Relaxed structures: Fd-3m Bi2Sn2O7(110) on P-4m2 InGaAs2(100) [zincblende (110)]

1 cell of Bi2Sn2O7(110) on 3 of InGaAs2(100), with [1-10] along [011]; the film is strained by −3.2% and −4.7% in the plane and +4.8% along its normal. The learned potential PET-MAD placed the film on the substrate, for up to three pairs of terminations. DFT then relaxed up to 6 Å on each side of the interface, with the rest of the substrate held and the rest of the film rigid, and the same atoms of each slab alone.

The interface (36 As, 20 Bi, 18 Ga, 18 In, 70 O and 20 Sn atoms), relaxed in r2SCAN+rVV10:
182
Lattice="4.1287 5.929 0 -8.2574 5.929 0 0 0 60.48" pbc="T T F"
As -2.07 4.101 7.587
As 2.058 4.101 7.587
As -2.07 10.031 7.587
In -4.135 5.509 8.225
In -0.006 5.509 8.225
In -4.135 11.438 8.225
As 0 1.605 9.834
Ga -2.063 2.978 9.787
Ga 2.066 2.978 9.787
As -4.128 7.534 9.834
As 0 7.534 9.834
Ga -2.063 8.907 9.787
As -2.064 4.307 11.903
As 2.065 4.307 11.903
In -4.128 5.923 11.926
In 0.001 5.923 11.926
As -2.064 10.236 11.903
In -4.128 11.852 11.926
As 0 1.602 13.975
Ga -2.064 2.965 13.975
Ga 2.064 2.965 13.975
As -4.129 7.531 13.975
As 0 7.531 13.975
Ga -2.064 8.893 13.975
In 0 0 16.039
As -2.064 4.327 16.039
As 2.064 4.327 16.039
In -4.129 5.929 16.039
In 0 5.929 16.039
As -2.064 10.256 16.039
As 0 1.602 18.104
Ga -2.064 2.965 18.104
Ga 2.064 2.965 18.104
As -4.129 7.531 18.104
As 0 7.531 18.104
Ga -2.064 8.893 18.104
In 0 0 20.168
As -2.064 4.327 20.168
As 2.064 4.327 20.168
In -4.129 5.929 20.168
In 0 5.929 20.168
As -2.064 10.256 20.168
As 0 1.602 22.232
Ga -2.064 2.965 22.232
Ga 2.064 2.965 22.232
As -4.129 7.531 22.232
As 0 7.531 22.232
Ga -2.064 8.893 22.232
In 0 0 24.297
As -2.064 4.327 24.297
As 2.064 4.327 24.297
In -4.129 5.929 24.297
In 0 5.929 24.297
As -2.064 10.256 24.297
As -4.027 7.536 26.339
Ga -6.117 8.844 26.316
Ga -1.988 8.904 26.32
As 0.03 1.587 26.416
Ga -2.052 2.925 26.358
As 0.027 7.451 26.437
As -6.109 4.562 28.19
As 2.231 4.287 28.375
In 0.006 5.599 28.352
As -2.098 4.16 28.498
In -3.954 6.009 28.451
In 0.057 0.152 28.645
Ga -6.141 8.528 30.13
Ga -1.671 9.137 30.129
As 0.099 7.381 30.225
As -3.827 7.762 30.415
Ga -1.941 2.765 30.607
As 0.163 1.451 30.981
O -0.406 7.128 31.957
O -2.559 3.559 32.187
Sn -4.69 3.368 32.544
Bi -2.934 6.554 32.735
O -4.916 5.331 33.038
O -2.41 8.689 33.227
Bi 0.88 5.399 33.657
O -4.445 7.527 34.149
O -3.439 11.189 34.446
O -3.957 3.011 34.464
Bi -1.813 3.018 34.549
O 1.542 3.624 34.544
O -1.011 5.437 34.633
Sn -5.763 6.105 34.686
O 2.098 6.766 34.736
Sn -3.606 9.232 34.737
O -2.319 8.464 36.067
O -4.825 5.174 36.166
O -6.5 7.129 36.207
O -4.622 9.648 36.399
Sn 1.647 3.176 36.534
Bi 3.485 6.138 36.486
Bi -2.153 6.179 36.483
Sn -0.473 9.152 36.504
O -2.635 3.543 36.718
O -0.273 2.722 36.832
O 1.491 5.115 36.998
O -0.309 7.207 37.005
Sn -1.462 3.174 38.398
O -5.157 3.715 38.448
O -1.16 5.155 38.396
Sn 0.605 6.136 38.453
O -3.367 6.749 38.509
O 2.327 7.144 38.483
O -5.939 8.634 38.493
Bi -5.572 6.054 38.565
O -3.707 11.384 38.569
Bi -3.659 9.095 38.658
O -0.265 2.663 39.988
O -2.667 3.699 39.992
O 1.458 5.14 39.976
O -0.27 7.125 39.984
Bi -2.338 6.019 40.34
Bi 3.52 6.275 40.339
Sn 1.597 3.197 40.432
Sn -0.401 9.082 40.418
O -4.806 5.146 40.722
O -6.377 7.128 40.715
O -2.342 8.675 40.727
O -4.718 9.54 40.728
Sn -5.596 6.14 42.346
Sn -3.534 9.105 42.348
O 0.975 3.651 42.379
O -3.854 7.123 42.404
O 0.194 8.626 42.38
O -3.212 11.087 42.41
O -1.55 5.465 42.595
O 2.737 6.843 42.602
Bi -1.46 3.186 42.655
Bi 0.59 6.173 42.661
O -4.735 5.14 43.906
O -6.463 7.125 43.915
O -2.329 8.592 43.919
O -4.731 9.628 43.922
Sn 1.663 3.153 44.349
Bi 3.855 6.019 44.27
Bi -2.673 6.275 44.269
Sn -0.467 9.126 44.363
O -0.184 7.128 44.646
O -0.277 2.746 44.658
O -2.653 3.611 44.658
O 1.387 5.146 44.652
Sn -1.469 3.176 46.278
O -1.148 5.158 46.34
Sn 0.596 6.14 46.277
O 2.339 7.123 46.335
O -5.999 8.626 46.311
O -1.089 9.58 46.31
O -3.456 6.843 46.532
O -3.615 11.394 46.525
Bi -5.603 6.173 46.591
Bi -3.525 9.115 46.585
O -2.693 3.687 47.817
O 1.461 5.149 47.842
O -0.325 7.151 47.767
O -0.296 2.707 47.891
Bi -2.251 6.036 48.171
Sn -0.423 9.09 48.23
Sn 1.603 3.21 48.327
Bi 3.455 6.229 48.295
O -6.344 7.138 48.532
O -2.374 8.613 48.604
O -4.701 9.601 48.636
O -4.773 5.14 48.698
O 0.163 8.522 50.12
Bi -1.22 3.344 50.159
O 0.925 3.39 50.242
Sn -5.679 6.182 50.183
Sn -3.427 9.227 50.226
O -1.501 1.294 50.341
O -3.318 11.218 50.303
O -1.706 6.161 50.535
Bi 0.603 6.426 50.804
O -4.392 7.584 50.817
O -4.833 5.297 51.795
O -2.266 8.848 51.822
Sn -4.41 3.303 51.975
O -2.569 4.076 52.283
Bi -2.837 6.317 52.256
O 0.076 7.363 52.615

The strained slab of Fd-3m Bi2Sn2O7(110) alone (20 Bi, 70 O and 20 Sn atoms), relaxed in r2SCAN+rVV10:
110
Lattice="4.1287 5.929 0 -8.2574 5.929 0 0 0 33.6" pbc="T T F"
O 0.476 6.988 6.641
O -2.143 3.758 6.72
Bi -2.384 5.955 6.843
Sn -3.949 2.991 7.128
O -1.8 8.589 7.24
O -4.35 5.007 7.328
O -3.934 7.352 8.218
Bi 0.94 6.148 8.525
O -1.381 5.773 8.684
O -6.931 5.072 8.757
Sn -2.961 8.983 8.81
O -1.036 0.901 8.911
O 1.269 3.259 8.851
Sn -5.168 5.967 8.93
Bi -0.83 3.03 9.049
O 0.585 8.297 9.017
O -4.369 9.527 10.164
O -4.221 4.932 10.334
O -5.899 6.939 10.536
O -1.978 8.371 10.454
Bi 4.05 5.817 10.596
Sn 2.052 2.995 10.735
Bi -1.975 5.954 10.941
Sn -0.053 8.915 10.895
O 0.119 2.578 11.158
O 1.968 4.95 11.244
O -2.293 3.496 11.297
O 0.117 6.925 11.259
Sn -1.026 2.986 12.778
O -0.681 4.97 12.829
Sn 1.066 5.953 12.76
O -5.602 8.426 12.769
O -0.725 9.351 12.804
O -1.353 1.028 12.873
Bi -5.234 6.182 12.91
O -2.897 6.706 12.913
O -7.288 5.348 12.972
Bi -2.985 8.998 13.057
O 0.179 2.499 14.337
O -2.223 3.536 14.34
O 1.903 4.976 14.324
O 0.175 6.962 14.333
Bi -0.164 0.183 14.688
Bi -1.894 5.856 14.688
Sn -4.085 2.989 14.767
Sn 2.042 3.033 14.781
O -4.361 4.982 15.07
O -5.933 6.965 15.064
O -1.897 8.512 15.076
O -4.273 9.376 15.076
O -3.49 2.534 16.729
O 1.42 3.487 16.728
Sn -5.152 5.976 16.695
Sn -3.089 8.942 16.696
O -6.896 4.995 16.758
O -3.41 6.96 16.753
O -1.106 5.301 16.943
O -0.947 0.75 16.95
Bi -1.016 3.022 17.003
Bi 1.034 6.01 17.009
O -4.29 4.976 18.255
O -6.018 6.962 18.263
O -1.885 8.429 18.267
O -4.287 9.465 18.27
Bi -8.087 5.856 18.619
Bi -2.228 6.112 18.618
Sn -4.152 3.033 18.711
Sn -6.149 8.918 18.697
O 0.167 2.583 19.006
O -2.209 3.447 19.007
O 1.832 4.982 19.001
O 0.261 6.965 18.994
Sn -1.025 3.013 20.627
Sn 1.041 5.976 20.625
O -1.345 1.031 20.683
O -4.773 3.487 20.658
O -0.703 4.995 20.689
O -5.555 8.463 20.659
O -7.299 5.301 20.873
Bi -5.159 6.01 20.94
O -3.012 6.679 20.88
Bi -3.08 8.951 20.934
O 0.119 6.987 22.115
O 0.148 2.543 22.239
O -2.249 3.524 22.165
O 1.905 4.986 22.191
Bi -1.807 5.872 22.519
Sn -4.107 2.998 22.579
Bi 3.899 6.065 22.643
Sn 2.048 3.046 22.675
O -5.9 6.975 22.88
O -4.329 4.977 23.047
O -1.93 8.449 22.953
O -4.257 9.438 22.985
Bi -0.775 3.181 24.507
Sn -5.234 6.018 24.532
O 0.608 8.359 24.469
O 1.37 3.227 24.59
Sn -2.983 9.064 24.574
O -1.057 1.131 24.69
O -7.002 5.126 24.652
O -1.262 5.997 24.884
Bi 1.047 6.262 25.152
O -3.948 7.42 25.165
O -4.389 5.133 26.143
O -1.821 8.684 26.17
Sn -3.966 3.14 26.324
O -2.125 3.913 26.632
Bi -2.393 6.153 26.604
O 0.521 7.199 26.964

The interface (36 As, 20 Bi, 18 Ga, 18 In, 70 O and 20 Sn atoms), relaxed in r2SCAN+rVV10:
182
Lattice="4.1287 5.929 0 -8.2574 5.929 0 0 0 60.48" pbc="T T F"
As -0.004 1.472 7.683
As -4.133 7.401 7.683
As -0.004 7.401 7.683
Ga -2.068 2.571 8.452
Ga -6.197 8.5 8.452
Ga -2.068 8.5 8.452
In 0.001 0.029 9.918
In -4.128 5.958 9.918
In 0.001 5.958 9.918
As -2.065 4.346 10.112
As 2.063 4.346 10.112
As -2.065 10.274 10.112
As 0.002 1.565 12.089
As -4.127 7.494 12.089
As 0.002 7.494 12.089
Ga -2.063 2.944 12.154
Ga -6.191 8.873 12.154
Ga -2.063 8.873 12.154
In 0 0 14.19
As -2.064 4.327 14.19
As 2.064 4.327 14.19
In -4.129 5.929 14.19
In 0 5.929 14.19
As -2.064 10.256 14.19
As 0 1.602 16.254
Ga -2.064 2.965 16.254
Ga 2.064 2.965 16.254
As -4.129 7.531 16.254
As 0 7.531 16.254
Ga -2.064 8.893 16.254
In 0 0 18.318
As -2.064 4.327 18.318
As 2.064 4.327 18.318
In -4.129 5.929 18.318
In 0 5.929 18.318
As -2.064 10.256 18.318
As 0 1.602 20.383
Ga -2.064 2.965 20.383
Ga 2.064 2.965 20.383
As -4.129 7.531 20.383
As 0 7.531 20.383
Ga -2.064 8.893 20.383
In 0 0 22.447
As -2.064 4.327 22.447
As 2.064 4.327 22.447
In -4.129 5.929 22.447
In 0 5.929 22.447
As -2.064 10.256 22.447
As 0 1.602 24.511
Ga -2.064 2.965 24.511
Ga 2.064 2.965 24.511
As -4.129 7.531 24.511
As 0 7.531 24.511
Ga -2.064 8.893 24.511
As -2.065 4.318 26.542
As 2.079 4.339 26.544
In -0.011 5.935 26.549
In -8.229 5.939 26.609
In -4.125 5.933 26.591
As -2.059 10.232 26.626
Ga -2.009 2.856 28.516
As -0.041 7.601 28.612
Ga -6.112 8.944 28.622
As 0.077 1.589 28.696
As -4.083 7.521 28.704
Ga -2.12 9.045 28.842
In 0.194 5.471 30.013
In -4.248 5.575 30.434
As -2.029 4.198 30.544
As 2.167 4.071 30.792
In 3.987 5.946 30.803
As -2.193 10.17 31.087
O -0.946 1.123 32.572
Sn -1.545 3.118 32.999
O 0.329 3.889 33.093
Bi -0.052 6.164 33.071
O -3.507 2.669 33.345
O -1.969 5.123 33.486
O -1.53 7.47 34.333
Bi 3.419 6.282 34.644
O -4.554 5.214 34.765
O 1.072 5.966 34.804
O -6.877 7.007 34.945
Sn -0.566 9.137 34.874
O -4.646 9.449 34.903
O -1.191 2.491 34.977
Sn -2.795 6.086 35.038
Bi 1.467 3.253 35.061
O -1.987 9.68 36.206
O -1.85 5.084 36.456
O 0.407 8.53 36.527
O -3.552 7.101 36.574
Bi -5.934 6.017 36.67
Sn -3.835 9.097 36.769
Sn -1.781 3.116 36.914
Bi 0.428 6.1 37.039
O 0.101 3.622 37.349
O 2.521 7.063 37.291
O -5.71 8.598 37.269
O -3.9 11.053 37.282
Sn 1.377 3.124 38.832
Sn 3.463 6.101 38.819
O -3.187 8.582 38.817
O -2.443 3.538 38.851
O 1.713 5.116 38.868
O -7.215 7.096 38.934
O -4.892 5.514 39.004
Bi -2.835 6.343 38.976
O -0.494 6.867 38.979
Bi -0.573 9.154 39.099
O -1.551 1.176 40.386
O 0.18 3.679 40.394
O -5.675 8.572 40.39
O -3.952 11.048 40.378
Bi 0.509 5.998 40.742
Bi -6.019 6.255 40.741
Sn -1.682 3.132 40.821
Sn -3.813 9.105 40.834
O -3.623 2.726 41.129
O -1.958 5.125 41.124
O -3.53 7.108 41.118
O -1.871 9.519 41.13
Sn -2.749 6.119 42.748
Sn -0.686 9.085 42.75
O -1.087 2.676 42.783
O -4.494 5.137 42.812
O -1.007 7.103 42.807
O -4.435 9.559 42.782
O 1.297 5.444 42.997
O -6.802 6.822 43.004
Bi 1.387 3.165 43.057
Bi 3.437 6.153 43.063
O -3.611 2.643 44.321
O -1.888 5.119 44.308
O -3.616 7.105 44.317
O -1.884 9.608 44.324
Bi -5.684 5.998 44.672
Bi 0.174 6.255 44.672
Sn -1.749 3.176 44.765
Sn -3.747 9.061 44.751
O -1.465 1.179 45.048
O 0.194 3.59 45.06
O -5.688 8.655 45.06
O -4.023 11.054 45.055
Sn 1.378 3.156 46.68
O -2.37 3.63 46.712
O 1.699 5.137 46.742
Sn 3.444 6.119 46.679
O -7.2 7.103 46.737
O -3.152 8.605 46.713
O -4.896 5.444 46.927
O -0.609 6.822 46.934
Bi -2.756 6.153 46.993
Bi -0.677 9.094 46.987
O -1.607 1.201 48.169
O 0.154 3.667 48.219
O -3.949 11.058 48.244
O -5.707 8.615 48.293
Sn -1.705 3.14 48.633
Bi 0.596 6.015 48.573
Bi -6.084 6.208 48.697
Sn -3.807 9.118 48.729
O -3.497 7.118 48.934
O -3.656 2.663 49.007
O -1.854 9.581 49.038
O -1.926 5.12 49.1
O -1.118 2.573 50.523
Bi 1.627 3.324 50.561
Sn -2.832 6.161 50.585
Sn -0.58 9.207 50.628
O -4.485 9.299 50.644
O -4.599 5.269 50.705
O -6.911 7.203 50.743
O 1.141 6.14 50.938
Bi 3.45 6.405 51.206
O -1.545 7.563 51.219
O -3.547 2.898 52.224
O -1.986 5.276 52.197
Sn -1.563 3.283 52.378
O 0.278 4.056 52.686
Bi 0.01 6.296 52.658
O -1.205 1.413 53.018
